Relaxed structures: monolayer HfSe2 on Hf(10-10)

The learned potential PET-MAD placed the sheet on the contact. DFT then relaxed the sheet and the contact's outer planes.

The sheet on a slab of the contact (Hf56Se16), relaxed in r2SCAN+rVV10:
72
Lattice="0 6.5029 0 -15.0179 0 0 0 0 28.2331" pbc="T T F"
Hf -12.515 0 7.046
Hf -7.509 0 7.046
Hf -2.503 0 7.046
Hf -12.515 3.252 7.046
Hf -7.509 3.252 7.046
Hf -2.503 3.252 7.046
Hf -10.012 1.626 7.894
Hf -5.006 1.626 7.894
Hf 0 1.626 7.894
Hf -10.012 4.877 7.894
Hf -5.006 4.877 7.894
Hf 0 4.877 7.894
Hf -12.515 1.626 9.694
Hf -7.509 1.626 9.694
Hf -2.503 1.626 9.694
Hf -12.515 4.877 9.694
Hf -7.509 4.877 9.694
Hf -2.503 4.877 9.694
Hf -10.012 0 10.592
Hf -5.006 0 10.592
Hf 0 0 10.592
Hf -10.012 3.252 10.592
Hf -5.006 3.252 10.592
Hf 0 3.252 10.592
Hf -12.515 0 12.428
Hf -7.509 0 12.428
Hf -2.503 0 12.428
Hf -12.515 3.252 12.428
Hf -7.509 3.252 12.428
Hf -2.503 3.252 12.428
Hf -10.012 1.626 13.355
Hf -5.006 1.626 13.355
Hf 0 1.626 13.355
Hf -10.012 4.877 13.355
Hf -5.006 4.877 13.355
Hf 0 4.877 13.355
Hf -12.532 1.607 15.121
Hf -7.493 1.607 15.119
Hf -2.503 4.854 15.063
Hf -2.503 1.611 15.165
Hf -12.511 4.859 15.165
Hf -7.512 4.858 15.166
Hf -5.038 3.249 16.017
Hf -14.986 3.251 16.019
Hf -10.011 3.253 16.045
Hf -4.971 6.49 16.013
Hf -0.036 6.491 16.016
Hf -10.012 0.02 16.054
Se -13.672 1.596 17.894
Se -6.338 1.595 17.892
Se -11.811 4.865 17.911
Se -8.202 4.866 17.91
Se -2.488 1.606 17.973
Se -4.257 4.85 18.048
Se -0.723 4.85 18.058
Se -10.003 1.624 18.168
Hf -4.416 0.534 19.59
Hf -0.569 0.535 19.598
Hf -13.71 3.785 19.567
Hf -6.292 3.786 19.558
Hf -11.918 0.512 19.689
Hf -8.09 0.513 19.689
Hf -10.005 3.826 19.662
Hf -2.493 3.699 19.757
Se -2.495 5.973 21.13
Se -11.898 2.71 21.181
Se -8.105 2.713 21.175
Se -4.438 2.686 21.154
Se -0.552 2.687 21.16
Se -13.773 5.914 21.176
Se -6.229 5.914 21.168
Se -10.003 5.975 21.193

The sheet on a slab of the contact (Hf68Se16), relaxed in r2SCAN+rVV10:
84
Lattice="0 6.5029 0 -15.0179 0 0 0 0 30.9904" pbc="T T F"
Hf -12.515 1.626 7.053
Hf -7.509 1.626 7.053
Hf -2.503 1.626 7.053
Hf -12.515 4.877 7.053
Hf -7.509 4.877 7.053
Hf -2.503 4.877 7.053
Hf -10.012 0 7.889
Hf -5.006 0 7.889
Hf 0 0 7.889
Hf -10.012 3.252 7.889
Hf -5.006 3.252 7.889
Hf 0 3.252 7.889
Hf -12.515 0 9.693
Hf -7.509 0 9.693
Hf -2.503 0 9.693
Hf -12.515 3.252 9.693
Hf -7.509 3.252 9.693
Hf -2.503 3.252 9.693
Hf -10.012 1.626 10.585
Hf -5.006 1.626 10.585
Hf 0 1.626 10.585
Hf -10.012 4.877 10.585
Hf -5.006 4.877 10.585
Hf 0 4.877 10.585
Hf -12.515 1.626 12.442
Hf -7.509 1.626 12.442
Hf -2.503 1.626 12.442
Hf -12.515 4.877 12.442
Hf -7.509 4.877 12.442
Hf -2.503 4.877 12.442
Hf -10.012 0 13.335
Hf -5.006 0 13.335
Hf 0 0 13.335
Hf -10.012 3.252 13.335
Hf -5.006 3.252 13.335
Hf 0 3.252 13.335
Hf -12.515 0 15.183
Hf -7.509 0 15.183
Hf -2.503 0 15.183
Hf -12.515 3.252 15.183
Hf -7.509 3.252 15.183
Hf -2.503 3.252 15.183
Hf -10.012 1.626 16.107
Hf -5.006 1.626 16.107
Hf 0 1.626 16.107
Hf -10.012 4.877 16.107
Hf -5.006 4.877 16.107
Hf 0 4.877 16.107
Hf -2.503 4.85 17.808
Hf -12.533 1.603 17.87
Hf -7.491 1.603 17.869
Hf -2.503 1.614 17.915
Hf -12.511 4.855 17.916
Hf -7.511 4.855 17.916
Hf -10.012 0.02 18.797
Hf -10.012 3.249 18.789
Hf -14.987 3.253 18.765
Hf -5.037 3.252 18.764
Hf -4.967 6.489 18.76
Hf -0.039 6.49 18.762
Se -13.681 1.593 20.645
Se -6.335 1.592 20.645
Se -2.496 1.602 20.726
Se -11.812 4.86 20.66
Se -8.205 4.861 20.661
Se -4.268 4.847 20.805
Se -0.726 4.848 20.809
Se -10.007 1.621 20.917
Hf -4.421 0.531 22.349
Hf -13.715 3.783 22.317
Hf -6.298 3.783 22.314
Hf -11.92 0.508 22.436
Hf -8.095 0.508 22.438
Hf -0.574 0.531 22.351
Hf -10.009 3.821 22.415
Hf -2.497 3.692 22.508
Se -11.903 2.706 23.93
Se -8.111 2.707 23.928
Se -4.443 2.684 23.91
Se -0.554 2.684 23.912
Se -13.776 5.912 23.926
Se -6.236 5.912 23.924
Se -10.008 5.972 23.943
Se -2.499 5.969 23.882
